Relaxed crystal structures

LaPS4 (I41/acd), relaxed in r2SCAN+rVV10:
{"group": "I4_1/acd", "origin": 2, "cell": {"a": 11.005, "c": 19.505}, "sites": [["La", "8a", 0, 0.25, 0.375], ["La", "8b", 0, 0.25, 0.125], ["P", "16e", 0.0365, 0, 0.25], ["S", "32g", 0.0701, 0.0018, 0.8357], ["S", "32g", 0.095, 0.1118, 0.0019]]}

KLaS2 (R-3m), relaxed in r2SCAN+rVV10:
{"group": "R-3m", "cell": {"a": 4.273, "c": 21.763}, "sites": [["K", "3a", 0, 0, 0], ["La", "3b", 0, 0, 0.5], ["S", "6c", 0, 0, 0.2374]]}

NaLaS2 (R-3m), relaxed in r2SCAN+rVV10:
{"group": "R-3m", "cell": {"a": 4.21, "c": 19.642}, "sites": [["Na", "3a", 0, 0, 0], ["La", "3b", 0, 0, 0.5], ["S", "6c", 0, 0, 0.2464]]}

LiLaS2 (R-3m), relaxed in r2SCAN+rVV10:
{"group": "R-3m", "cell": {"a": 4.146, "c": 18.417}, "sites": [["Li", "3a", 0, 0, 0], ["La", "3b", 0, 0, 0.5], ["S", "6c", 0, 0, 0.2532]]}

CsLaS2 (R-3m), relaxed in r2SCAN+rVV10:
{"group": "R-3m", "cell": {"a": 4.309, "c": 24.095}, "sites": [["Cs", "3a", 0, 0, 0], ["La", "3b", 0, 0, 0.5], ["S", "6c", 0, 0, 0.2297]]}

LiLaS2 (P3m1), relaxed in r2SCAN+rVV10:
{"group": "P3m1", "cell": {"a": 4.202, "c": 6.597}, "sites": [["La", "1a", 0, 0, 0], ["S", "1b", "1/3", "2/3", 0.2161], ["S", "1c", "2/3", "1/3", 0.7421], ["Li", "1b", "1/3", "2/3", 0.5749]]}

LiLaS2 (P2/m), no spin, relaxed in r2SCAN+rVV10:
{"group": "P2/m", "cell": {"a": 7.303, "b": 4.168, "c": 6.604, "beta": 94.22}, "sites": [["La", "1a", 0, 0, 0], ["La", "1e", 0.5, 0.5, 0], ["S", "2m", 0.3557, 0, 0.2374], ["S", "2n", 0.8428, 0.5, 0.2398], ["Li", "2m", 0.2995, 0, 0.5878]]}

KLaS2 (P63/mmc), relaxed in r2SCAN+rVV10:
{"group": "P6_3/mmc", "cell": {"a": 4.258, "c": 14.667}, "sites": [["La", "2a", 0, 0, 0], ["K", "2d", "1/3", "2/3", 0.75], ["S", "4f", "1/3", "2/3", 0.1054]]}

KLaS2 (R-3m), relaxed in r2SCAN:
{"group": "R-3m", "cell": {"a": 4.292, "c": 21.94}, "sites": [["K", "3a", 0, 0, 0], ["La", "3b", 0, 0, 0.5], ["S", "6c", 0, 0, 0.2367]]}

LaScS3 (Pnma), relaxed in r2SCAN+rVV10:
{"group": "Pnma", "cell": {"a": 7.194, "b": 9.603, "c": 6.545}, "sites": [["La", "4c", 0.0941, 0.25, 0.9669], ["Sc", "4b", 0, 0, 0.5], ["S", "4c", 0.4689, 0.25, 0.1169], ["S", "8d", 0.311, 0.0575, 0.6805]]}

TlLaS2 (R-3m), relaxed in r2SCAN+rVV10:
{"group": "R-3m", "cell": {"a": 4.255, "c": 22.076}, "sites": [["Tl", "3a", 0, 0, 0], ["La", "3b", 0, 0, 0.5], ["S", "6c", 0, 0, 0.2361]]}
